Relaxed structures from a DFT study of a free-standing (10-10) film of 6 cation layers cut from wurtzite (P63mc) GaN; 2×1 cell, with 2 NH3 taken up on each face per 33 Å² cell

They can include metastable forms, forms that only their symmetry keeps from distorting, and reference structures, such as a clean host or a free molecule. Many lattices were held, and may come from another functional. Learned potentials proposed many of the starting structures, and made any amorphous part.

A film (24 Ga, 12 H and 28 N atoms), relaxed in r2SCAN+rVV10:
64
Lattice="6.3693 0 0 0 5.1883 0 0 0 33.7" pbc="T T F"
H 0.262 5.074 6.983
H 3.446 5.074 6.983
H 2.17 4.181 7.459
H 5.355 4.182 7.459
N 3.125 4.438 7.707
N 6.31 4.438 7.707
H 0.022 2.348 8.617
H 3.207 2.348 8.617
Ga 3.169 5.164 9.453
Ga 6.354 5.164 9.453
N 0.003 1.937 9.557
N 3.187 1.937 9.557
Ga 1.592 2.625 10.439
Ga 4.777 2.625 10.439
N 1.58 4.563 10.417
N 4.765 4.563 10.417
Ga 1.588 0.013 12.25
Ga 4.773 0.013 12.25
N 1.592 1.968 12.261
N 4.777 1.968 12.261
Ga 3.184 2.61 13.182
Ga 6.368 2.61 13.182
N 3.181 4.564 13.174
N 6.365 4.564 13.174
Ga 3.183 0.015 15.011
Ga 6.367 0.015 15.011
N 3.184 1.969 15.016
N 6.369 1.969 15.016
Ga 1.592 2.61 15.934
Ga 4.776 2.61 15.934
N 1.59 4.563 15.93
N 4.775 4.563 15.93
Ga 1.591 0.015 17.767
Ga 4.776 0.015 17.767
N 1.592 1.968 17.771
N 4.777 1.968 17.771
Ga 0 2.608 18.69
Ga 3.185 2.608 18.69
N 3.184 4.562 18.684
N 6.368 4.562 18.684
Ga 3.184 0.014 20.519
Ga 6.368 0.014 20.519
N 0.002 1.967 20.526
N 3.186 1.967 20.526
N 1.591 4.56 21.439
N 4.775 4.56 21.439
Ga 1.594 2.604 21.451
Ga 4.779 2.604 21.451
Ga 1.591 0.028 23.262
Ga 4.775 0.028 23.262
N 1.602 1.967 23.283
N 4.787 1.967 23.283
N 3.18 4.529 24.143
N 6.365 4.529 24.143
Ga 0.013 2.567 24.247
Ga 3.198 2.567 24.247
H 3.16 4.939 25.084
H 6.345 4.939 25.084
N 0.055 1.842 25.994
N 3.24 1.842 25.994
H 1.01 1.585 26.243
H 4.195 1.585 26.243
H 2.918 2.478 26.717
H 6.103 2.479 26.717

A film (24 Ga, 12 H and 28 N atoms), relaxed in r2SCAN+rVV10:
64
Lattice="6.3693 0 0 0 5.1883 0 0 0 33.6" pbc="T T F"
H 0.288 5.059 7.019
H 3.472 5.059 7.019
H 2.197 4.166 7.497
H 5.382 4.167 7.496
N 3.152 4.424 7.744
N 6.337 4.424 7.744
H 0.049 2.338 8.651
H 3.233 2.339 8.651
Ga 0.009 5.155 9.489
Ga 3.194 5.155 9.489
N 0.029 1.928 9.592
N 3.214 1.928 9.592
Ga 1.619 2.617 10.473
Ga 4.803 2.617 10.473
N 1.606 4.555 10.453
N 4.79 4.555 10.453
Ga 1.615 0.006 12.285
Ga 4.8 0.006 12.285
N 1.619 1.961 12.296
N 4.804 1.961 12.296
Ga 0.026 2.605 13.216
Ga 3.211 2.605 13.216
N 0.023 4.558 13.21
N 3.208 4.558 13.209
Ga 0.024 0.01 15.046
Ga 3.209 0.01 15.046
N 0.026 1.964 15.052
N 3.211 1.964 15.051
Ga 1.619 2.606 15.969
Ga 4.803 2.606 15.969
N 1.617 4.559 15.965
N 4.801 4.559 15.965
Ga 1.619 0.012 17.801
Ga 4.803 0.012 17.801
N 1.619 1.966 17.806
N 4.803 1.966 17.807
Ga 0.026 2.606 18.725
Ga 3.211 2.606 18.727
N 0.026 4.56 18.718
N 3.211 4.56 18.718
Ga 0.027 0.013 20.552
Ga 3.212 0.013 20.553
N 0.028 1.967 20.562
N 3.212 1.966 20.566
Ga 1.619 2.605 21.488
Ga 4.806 2.604 21.488
N 1.62 4.559 21.471
N 4.805 4.559 21.471
Ga 1.621 0.025 23.293
Ga 4.804 0.025 23.293
N 1.613 1.962 23.322
N 4.812 1.962 23.322
N 0.028 4.544 24.166
N 3.213 4.498 24.158
Ga 3.212 2.534 24.28
Ga 0.028 2.579 24.283
H 0.028 4.935 25.115
H 3.212 4.861 25.113
N 0.028 2.01 26.086
N 3.212 1.953 26.069
H 2.398 1.422 26.356
H 4.025 1.42 26.357
H 0.827 2.399 26.581
H 5.596 2.396 26.58
